Relaxed point defects in CaO (Fm-3m)

Each is one defect in a periodic cell, named by the atoms that it adds and removes. Nearby atoms may have rearranged, and its site needn't be the most stable one. Unless it was free, the lattice is the bulk crystal's, which may come from another functional.

One interstitial Ni atom (Ca27NiO27, charge +1, atomic moments summing to 1 μB), loosely relaxed in r2SCAN:
55
Lattice="-7.1919 0 7.1919 0 7.1919 7.1919 -7.1919 7.1919 0" pbc="T T T"
Ca -2.378 0.034 2.356
Ca -4.782 2.408 2.392
O -2.391 2.419 2.36
Ca -7.16 4.814 2.359
O -4.774 4.807 2.365
O -7.164 7.219 2.399
Ca -4.789 0.016 4.779
Ca -7.154 2.401 4.781
O -4.804 2.387 4.804
Ca -2.44 2.419 4.774
O -7.152 4.808 4.777
Ca -4.775 4.765 4.778
O -2.387 4.813 4.77
Ca -9.411 4.984 4.811
Ca -7.246 7.14 4.769
O -4.799 7.063 4.793
O -9.582 7.233 4.777
O -7.347 9.59 4.789
Ca -5.251 9.17 5.101
Ca -7.179 0.013 7.175
O -7.173 2.407 7.191
Ca -4.787 2.404 7.19
O -9.57 4.817 7.15
Ca -7.175 4.79 7.188
O -4.782 4.784 7.185
Ca -2.375 4.817 7.167
Ca -4.773 7.132 7.24
O -11.976 7.203 7.188
Ca -9.594 7.209 7.187
O -7.169 7.218 7.155
O -2.396 7.213 7.164
O -9.601 9.602 7.181
Ca -7.252 9.612 7.239
O -4.812 9.57 7.243
O -7.166 11.987 7.161
Ca -4.809 4.868 9.518
Ca -9.485 9.571 9.487
Ca -7.204 2.42 9.576
Ca -9.582 4.806 9.564
O -7.183 4.812 9.561
Ca -11.967 7.19 9.579
O -9.576 7.209 9.56
Ca -7.185 7.195 9.59
O -4.785 7.208 9.578
O -7.167 9.598 9.573
O -9.538 12.037 9.553
O -11.945 9.656 9.718
Ni -10.983 10.474 11.31
O -9.48 9.573 11.949
O -11.977 12.021 11.922
Ca -7.204 4.803 11.958
Ca -9.575 7.184 11.961
O -7.176 7.194 11.973
Ca -9.583 9.606 14.356
Ca -11.967 11.983 14.353

One interstitial Ni atom (Ca27NiO27, charge +3, atomic moments summing to 2.8 μB), loosely relaxed in r2SCAN:
55
Lattice="-7.1919 0 7.1919 0 7.1919 7.1919 -7.1919 7.1919 0" pbc="T T T"
Ca -2.401 2.397 0.038
Ca -4.792 4.789 0.037
Ca -2.398 0.033 2.4
Ca -4.781 2.408 2.407
O -2.383 2.381 2.387
Ca -0.036 2.395 2.401
Ca -7.154 4.791 2.4
O -4.808 4.807 2.385
Ca -2.409 4.78 2.408
O -7.192 7.189 2.405
Ca -4.793 7.154 2.401
Ca -4.794 0.034 4.798
Ca -7.152 2.394 4.798
O -4.805 2.382 4.806
Ca -2.406 2.405 4.786
O -7.157 4.792 4.797
Ca -4.782 4.781 4.784
O -2.383 4.804 4.807
Ca -0.036 4.79 4.797
O -9.588 7.22 4.797
Ca -7.193 7.188 4.785
O -4.796 7.156 4.798
Ca -2.399 7.152 4.797
O -7.222 9.584 4.798
Ca -9.36 5.014 5.023
Ca -5.015 9.36 5.022
O -7.194 2.406 7.194
Ca -4.795 2.393 7.154
O -9.587 4.793 7.226
Ca -7.192 4.784 7.192
O -4.794 4.792 7.158
Ca -2.397 4.791 7.155
Ca -14.381 7.191 7.19
O -11.974 7.188 7.195
Ca -9.595 7.19 7.193
O -7.189 7.189 7.192
Ca -4.783 7.189 7.193
O -2.405 7.19 7.193
O -9.59 9.587 7.162
Ca -7.194 9.595 7.194
O -4.796 9.584 7.225
O -7.191 11.975 7.194
Ca -5.028 5.026 9.355
Ca -9.359 9.358 9.366
O -7.227 4.792 9.59
O -9.589 7.155 9.592
Ca -7.193 7.19 9.595
O -4.795 7.225 9.591
O -7.157 9.586 9.593
O -11.864 9.712 9.711
O -9.712 11.863 9.711
Ni -10.794 10.793 10.777
O -9.719 9.719 11.86
O -11.86 11.859 11.864
O -7.193 7.189 11.973

One interstitial P atom (Ca27O27P, charge -3), loosely relaxed in r2SCAN:
55
Lattice="-7.1919 0 7.1919 0 7.1919 7.1919 -7.1919 7.1919 0" pbc="T T T"
Ca -4.828 4.823 0.031
Ca -0.072 0.07 0.06
O -2.353 2.351 2.354
O -4.735 4.733 2.387
O -7.15 7.15 2.393
O -4.738 2.382 4.74
O -7.061 4.743 4.744
Ca -4.729 4.727 4.73
O -2.384 4.736 4.739
Ca -7.135 7.133 4.739
O -4.744 7.06 4.743
Ca -4.827 0.025 4.835
Ca -9.357 4.765 4.76
Ca -0.028 4.821 4.834
O -9.454 7.194 4.75
Ca -4.767 9.356 4.758
Ca -9.533 9.531 4.761
O -7.195 9.453 4.75
Ca -7.135 4.737 7.133
O -4.742 4.742 7.068
Ca -9.504 7.147 7.15
O -7.108 7.105 7.111
Ca -4.739 7.133 7.133
O -9.545 9.542 7.139
O -7.15 2.397 7.152
O -9.454 4.748 7.197
O -2.398 7.15 7.152
Ca -11.915 9.537 7.154
Ca -7.15 9.499 7.152
O -4.75 9.453 7.196
Ca -9.537 11.914 7.154
O -11.648 7.372 7.369
O -7.374 11.641 7.371
Ca -4.766 4.762 9.364
O -7.196 4.746 9.456
Ca -9.534 4.757 9.535
O -9.542 7.137 9.546
Ca -7.146 7.145 9.512
Ca -11.915 7.152 9.533
O -4.748 7.194 9.456
O -11.979 9.482 9.484
O -7.139 9.541 9.547
Ca -4.759 9.531 9.535
Ca -7.155 11.915 9.534
O -9.483 11.976 9.485
Ca -14.323 9.589 9.59
Ca -9.583 9.58 9.584
Ca -9.591 14.318 9.591
O -7.369 7.369 11.659
P -11.801 11.801 11.803
Ca -9.537 7.151 11.916
Ca -7.153 9.537 11.915
O -9.481 9.481 11.977
O -13.289 13.282 13.302
Ca -9.595 9.594 14.318

One interstitial P atom (Ca27O27P, charge -1), loosely relaxed in r2SCAN:
55
Lattice="-7.1919 0 7.1919 0 7.1919 7.1919 -7.1919 7.1919 0" pbc="T T T"
O -2.475 2.391 2.4
Ca -0.216 2.394 2.398
O -4.801 4.715 2.401
Ca -7.2 4.785 2.418
Ca -2.418 4.774 2.411
Ca -4.799 6.972 2.399
Ca -9.597 7.184 2.417
O -7.209 7.175 2.42
O -4.82 2.372 4.751
O -7.206 4.771 4.805
Ca -4.82 4.786 4.803
O -2.428 4.764 4.821
Ca -2.431 7.148 4.833
O -9.612 7.177 4.804
Ca -7.201 7.182 4.798
O -4.821 7.172 4.81
Ca -9.597 9.563 4.803
O -7.21 9.56 4.808
Ca -7.233 11.949 4.83
Ca -4.803 9.579 5.007
Ca -4.866 2.328 7.015
O -4.931 4.929 7.046
O -9.453 9.455 7.043
O -7.271 2.371 7.159
O -9.62 4.765 7.215
Ca -7.214 4.781 7.197
O -12.012 7.114 7.16
Ca -9.602 7.172 7.196
O -7.207 7.175 7.211
Ca -4.821 7.177 7.196
O -2.426 7.158 7.219
Ca -7.207 9.562 7.196
Ca -2.416 9.568 7.207
O -7.225 11.957 7.218
Ca -4.816 11.968 7.208
Ca -7.226 14.349 7.22
O -4.802 9.581 7.264
Ca -9.709 11.865 7.31
O -11.058 10.511 8.68
O -7.271 4.825 9.612
O -9.56 7.114 9.614
Ca -7.211 7.171 9.6
O -4.817 7.229 9.61
P -12.025 9.551 9.616
O -7.153 9.566 9.61
Ca -4.816 9.566 9.604
Ca -4.873 4.97 9.669
Ca -9.412 9.509 9.674
O -9.44 12.137 9.715
O -7.213 7.169 12.001
Ca -7.217 9.572 12.01
Ca -9.598 11.978 12.001
Ca -12.003 14.359 12.01
O -9.565 9.561 12.058
O -12.013 12.012 12.058

One interstitial P atom (Ca27O27P, charge +1), loosely relaxed in r2SCAN:
55
Lattice="-7.1919 0 7.1919 0 7.1919 7.1919 -7.1919 7.1919 0" pbc="T T T"
Ca -2.264 0.125 2.343
O -2.413 2.41 2.366
Ca -7.142 4.788 2.394
O -4.821 4.837 2.433
Ca -2.483 4.809 2.42
O -7.157 7.25 2.387
Ca -4.808 7.185 2.392
O -4.818 2.389 4.742
O -9.667 7.106 4.727
Ca -2.394 2.399 4.766
O -7.172 4.777 4.827
Ca -4.8 4.784 4.774
O -2.445 4.776 4.832
Ca -0.027 4.78 4.786
Ca -7.179 7.194 4.79
O -4.807 7.198 4.787
Ca -2.414 7.17 4.779
O -7.201 9.561 4.75
Ca -4.823 9.605 4.805
Ca -4.867 0.091 4.892
Ca -9.457 4.728 4.919
Ca -4.834 2.201 6.998
O -7.321 2.266 7.065
O -4.651 4.589 7.123
O -9.597 9.52 7.136
Ca -7.344 4.731 7.183
O -9.629 4.756 7.206
O -12.005 7.144 7.204
O -7.195 7.12 7.178
O -2.437 7.14 7.195
Ca -0.046 7.14 7.175
Ca -9.589 7.166 7.198
Ca -4.806 7.173 7.216
Ca -7.197 9.549 7.175
O -4.822 9.535 7.159
Ca -2.453 9.536 7.159
Ca -9.52 11.936 7.201
O -7.194 11.944 7.203
Ca -4.824 11.952 7.248
P -5.31 4.084 8.646
O -11.893 9.799 9.401
Ca -7.275 2.463 9.521
Ca -9.531 9.603 9.541
Ca -7.203 7.143 9.588
O -9.649 7.236 9.571
O -4.803 7.362 9.578
O -7.195 9.581 9.558
Ca -4.815 9.619 9.563
O -9.387 11.992 9.593
O -7.483 4.855 9.714
Ca -11.313 12.646 10.309
O -9.638 9.59 11.941
Ca -7.242 9.554 11.934
O -7.189 7.18 11.984
O -12.029 11.942 12.195

One interstitial P atom (Ca27O27P, charge +3), loosely relaxed in r2SCAN:
55
Lattice="-7.1919 0 7.1919 0 7.1919 7.1919 -7.1919 7.1919 0" pbc="T T T"
Ca -2.412 0.029 2.43
O -2.553 2.373 2.417
O -4.802 4.794 2.421
Ca -2.524 4.959 2.533
O -6.918 7.506 2.63
P -6.653 9.088 2.889
O -6.922 9.355 4.471
O -7.128 4.795 4.746
O -4.745 2.367 4.806
Ca -2.413 2.361 4.763
Ca -4.724 4.739 4.828
O -2.314 4.745 4.803
Ca -9.538 4.781 4.795
Ca -11.929 7.171 4.81
O -9.488 7.17 4.813
Ca -7.122 7.066 4.918
O -4.699 7.131 4.851
O -7.134 2.377 6.993
Ca -7.018 4.956 7.023
Ca -2.519 9.449 7.026
Ca -7.123 0.031 7.139
Ca -4.786 2.361 7.14
O -4.747 4.745 7.237
Ca -11.943 4.782 7.201
Ca -9.542 7.185 7.201
O -7.131 7.235 7.188
Ca -4.728 7.155 7.244
O -2.316 7.176 7.236
O -9.551 9.568 7.188
Ca -7.157 9.594 7.243
O -4.799 9.561 7.188
Ca -9.536 11.967 7.205
O -7.135 11.988 7.187
O -9.465 4.706 7.274
O -11.93 7.171 7.252
Ca -8.068 3.309 8.676
Ca -4.787 4.841 9.623
O -7.131 4.988 9.608
Ca -11.82 7.061 9.619
O -9.55 7.236 9.613
Ca -7.142 7.239 9.597
O -4.743 7.176 9.614
Ca -9.506 9.593 9.583
O -7.189 9.622 9.553
Ca -4.804 9.58 9.595
Ca -7.159 11.937 9.581
O -9.552 11.988 9.603
O -12.26 9.349 9.823
O -9.553 9.561 11.94
Ca -7.144 9.578 11.935
Ca -7.119 4.843 11.953
Ca -9.498 7.156 12.019
O -7.125 7.176 11.999
O -11.927 11.921 12.005
Ca -11.824 9.554 12.111

One interstitial P atom (Ca27O27P, charge +5), loosely relaxed in r2SCAN:
55
Lattice="-7.1919 0 7.1919 0 7.1919 7.1919 -7.1919 7.1919 0" pbc="T T T"
Ca -4.779 4.771 0.071
Ca -0.271 2.083 2.082
O -2.408 2.389 2.389
O -4.771 4.776 2.37
Ca -2.472 4.772 2.378
O -7.16 7.138 2.39
Ca -4.779 7.073 2.378
O -6.867 9.88 4.462
Ca -4.777 0.073 4.77
O -4.771 2.373 4.772
Ca -2.471 2.379 4.771
Ca -9.472 4.771 4.769
O -7.173 4.776 4.774
Ca -4.782 4.766 4.762
O -2.411 4.76 4.76
Ca -7.169 7.074 4.77
O -4.789 7.139 4.759
O -9.569 7.17 4.762
Ca -0.275 5.069 5.067
Ca -4.484 9.278 5.059
O -7.159 2.391 7.135
Ca -4.779 2.38 7.069
Ca -7.17 4.772 7.072
O -4.789 4.76 7.135
O -9.57 4.764 7.169
O -11.983 7.173 7.171
Ca -9.573 7.175 7.172
O -7.162 7.172 7.17
Ca -4.797 7.172 7.171
O -2.379 7.173 7.169
O -9.571 9.585 7.172
O -4.789 9.582 7.2
Ca -9.571 11.95 7.171
O -7.159 11.953 7.204
Ca -7.17 9.573 7.263
Ca -4.482 5.062 9.274
O -9.571 7.174 9.583
O -4.788 7.201 9.58
Ca -7.169 7.265 9.571
Ca -9.472 9.573 9.571
O -7.174 9.564 9.561
Ca -4.782 9.575 9.575
O -9.536 11.954 9.581
Ca -7.163 11.957 9.575
Ca -9.571 14.365 9.587
O -6.867 4.469 9.875
O -12.281 9.881 9.873
P -13.169 10.771 10.765
O -12.278 11.66 11.655
Ca -9.57 7.172 11.948
O -7.158 7.205 11.952
O -9.537 9.583 11.952
Ca -7.163 9.576 11.953
Ca -9.571 9.59 14.363
Ca -14.349 14.365 14.364

One interstitial P atom (Ca27O27P, charge -2, atomic moments summing to 0.5 μB), loosely relaxed in r2SCAN:
55
Lattice="-7.1919 0 7.1919 0 7.1919 7.1919 -7.1919 7.1919 0" pbc="T T T"
O -2.479 2.389 2.403
Ca -0.176 2.37 2.41
O -4.806 4.714 2.405
Ca -7.203 4.787 2.417
Ca -2.417 4.775 2.413
Ca -4.82 7.015 2.413
O -7.252 7.134 2.387
Ca -9.596 7.182 2.417
O -4.823 2.37 4.753
O -7.205 4.771 4.805
Ca -4.82 4.788 4.801
O -2.428 4.763 4.817
O -9.612 7.177 4.804
Ca -7.182 7.202 4.78
Ca -2.432 7.153 4.828
Ca -9.595 9.563 4.8
Ca -7.227 11.949 4.825
O -4.792 7.131 4.854
O -7.255 9.589 4.856
Ca -4.82 9.559 4.966
Ca -4.855 2.331 7.038
O -4.945 4.946 7.037
O -9.439 9.435 7.033
O -7.278 2.368 7.146
O -12.013 7.107 7.149
O -9.617 4.765 7.214
Ca -7.209 4.78 7.201
Ca -9.6 7.171 7.199
O -7.206 7.176 7.214
Ca -4.821 7.181 7.196
O -2.428 7.162 7.219
Ca -7.204 9.562 7.196
Ca -2.417 9.57 7.206
O -7.221 11.955 7.219
Ca -4.814 11.966 7.207
Ca -7.229 14.346 7.221
O -4.805 9.58 7.27
Ca -9.711 11.863 7.31
O -11.023 10.544 8.634
O -7.279 4.837 9.615
O -9.549 7.106 9.613
Ca -7.214 7.169 9.602
O -4.821 7.231 9.613
P -12.031 9.552 9.633
O -7.154 9.563 9.614
Ca -4.817 9.566 9.608
Ca -4.86 4.948 9.654
Ca -9.437 9.518 9.658
O -9.436 12.143 9.734
O -7.211 7.171 12.002
Ca -7.214 9.571 12.009
Ca -9.601 11.973 12
Ca -12.004 14.361 12.007
O -9.546 9.558 12.068
O -12.016 12.03 12.068

One interstitial P atom (Ca27O27P, atomic moments summing to 0.6 μB), loosely relaxed in r2SCAN:
55
Lattice="-7.1919 0 7.1919 0 7.1919 7.1919 -7.1919 7.1919 0" pbc="T T T"
O -2.484 2.391 2.393
Ca -0.266 2.403 2.416
O -4.799 4.705 2.393
Ca -7.198 4.784 2.414
Ca -2.418 4.772 2.41
Ca -4.787 6.926 2.409
O -7.176 7.207 2.415
O -4.819 2.372 4.753
O -7.205 4.77 4.804
Ca -4.819 4.784 4.802
O -2.43 4.761 4.823
Ca -2.423 7.142 4.834
O -9.612 7.178 4.803
Ca -7.201 7.181 4.796
O -4.816 7.179 4.803
Ca -9.599 9.564 4.803
O -7.211 9.566 4.811
Ca -7.244 11.962 4.837
Ca -4.817 9.572 5.041
Ca -4.835 2.345 6.971
O -4.904 4.891 7.073
O -9.494 9.477 7.08
O -7.216 2.376 7.194
O -9.62 4.758 7.206
Ca -7.218 4.788 7.19
O -12.007 7.158 7.187
Ca -9.593 7.159 7.189
O -7.201 7.18 7.209
Ca -4.815 7.171 7.195
O -2.421 7.17 7.213
Ca -7.211 9.567 7.195
Ca -2.41 9.569 7.194
O -7.214 11.96 7.214
Ca -4.813 11.971 7.195
Ca -7.224 14.351 7.22
O -4.8 9.58 7.254
Ca -9.689 11.89 7.312
O -11.103 10.49 8.813
O -7.27 4.814 9.61
O -9.569 7.115 9.608
Ca -7.216 7.167 9.599
O -4.819 7.238 9.607
Ca -9.369 9.462 9.639
O -7.147 9.563 9.608
Ca -4.815 9.568 9.599
Ca -9.598 14.374 9.606
Ca -4.926 5.014 9.655
P -12.049 9.529 9.652
O -9.446 12.125 9.683
O -7.205 7.18 12
O -9.595 9.562 12.012
Ca -7.216 9.577 12.006
O -12.014 11.986 12.022
Ca -9.599 11.975 11.984
Ca -11.999 14.358 12.006

One interstitial P atom (Ca27O27P, charge +2, atomic moments summing to 0.7 μB), relaxed in r2SCAN:
55
Lattice="-7.1919 0 7.1919 0 7.1919 7.1919 -7.1919 7.1919 0" pbc="T T T"
Ca -2.239 0.148 2.296
O -2.415 2.411 2.362
Ca -0.105 2.437 2.355
Ca -7.155 4.788 2.395
O -4.821 4.821 2.423
Ca -2.476 4.807 2.412
O -7.157 7.247 2.379
Ca -4.81 7.152 2.388
O -4.82 2.398 4.742
O -9.71 7.075 4.682
O -7.205 9.554 4.737
Ca -2.401 2.391 4.753
O -7.163 4.774 4.845
Ca -4.809 4.78 4.759
O -2.454 4.773 4.83
Ca -0.022 4.773 4.78
Ca -7.188 7.177 4.78
O -4.813 7.19 4.788
Ca -2.419 7.174 4.778
Ca -4.827 9.605 4.835
Ca -4.93 0.11 4.907
Ca -9.433 4.688 4.943
Ca -11.989 9.366 6.973
O -7.228 2.336 7.13
O -9.617 9.523 7.131
O -9.61 4.756 7.207
Ca -7.311 4.75 7.218
O -12.011 7.139 7.199
Ca -9.593 7.149 7.188
O -7.202 7.125 7.162
O -2.442 7.145 7.186
Ca -0.041 7.141 7.173
Ca -4.822 7.226 7.209
Ca -7.203 9.558 7.167
O -4.813 9.556 7.163
Ca -2.44 9.554 7.163
Ca -9.518 11.936 7.194
O -7.204 11.955 7.195
Ca -4.822 11.957 7.222
O -4.767 4.505 7.267
P -5.176 4.096 8.808
O -11.988 9.758 9.292
O -4.841 7.357 9.547
Ca -9.522 9.595 9.54
O -7.42 4.819 9.634
O -9.651 7.229 9.567
Ca -7.209 7.168 9.571
O -7.206 9.585 9.56
Ca -4.821 9.616 9.563
O -9.412 11.967 9.571
Ca -11.205 12.79 10.402
O -9.637 9.582 11.941
Ca -7.234 9.566 11.935
O -7.212 7.185 11.982
O -12.04 11.936 12.154

One interstitial P atom (Ca27O27P, charge +4, atomic moments summing to 0.7 μB), loosely relaxed in r2SCAN:
55
Lattice="-7.1919 0 7.1919 0 7.1919 7.1919 -7.1919 7.1919 0" pbc="T T T"
O -2.503 2.346 2.444
Ca -4.782 2.378 2.412
O -4.794 4.805 2.419
Ca -2.523 4.953 2.547
O -6.974 7.579 2.578
P -6.615 9.049 2.936
O -6.972 9.405 4.407
Ca -7.135 2.378 4.769
O -4.744 2.379 4.806
Ca -2.432 2.366 4.786
Ca -9.536 4.78 4.794
O -7.127 4.805 4.758
Ca -4.73 4.758 4.817
O -2.325 4.758 4.798
Ca -11.933 7.173 4.809
O -9.491 7.171 4.81
O -4.76 7.191 4.79
Ca -7.155 7.054 4.928
O -7.105 2.347 7.05
Ca -7.002 4.95 7.03
Ca -2.52 9.437 7.029
Ca -7.123 0.006 7.118
Ca -4.763 2.366 7.119
Ca -11.95 4.781 7.2
O -4.749 4.759 7.222
Ca -9.536 7.189 7.201
O -7.126 7.224 7.178
Ca -4.729 7.163 7.224
O -2.325 7.183 7.222
O -9.538 9.566 7.203
O -4.793 9.561 7.178
Ca -9.54 11.974 7.201
O -7.133 11.971 7.203
O -9.436 4.676 7.306
O -11.928 7.172 7.252
Ca -7.151 9.583 7.281
Ca -8.081 3.321 8.664
O -7.104 4.932 9.636
Ca -4.762 4.863 9.615
Ca -11.813 7.055 9.587
O -9.562 7.225 9.612
Ca -7.135 7.212 9.604
O -4.744 7.176 9.602
Ca -2.431 7.197 9.615
Ca -9.458 9.583 9.591
O -7.169 9.601 9.572
Ca -7.152 11.893 9.591
O -9.537 11.971 9.608
O -12.337 9.407 9.77
O -9.562 9.561 11.95
Ca -7.124 4.865 11.977
Ca -9.518 7.164 12.008
O -7.139 7.177 11.998
O -11.928 11.923 12.001
Ca -11.812 9.587 12.12
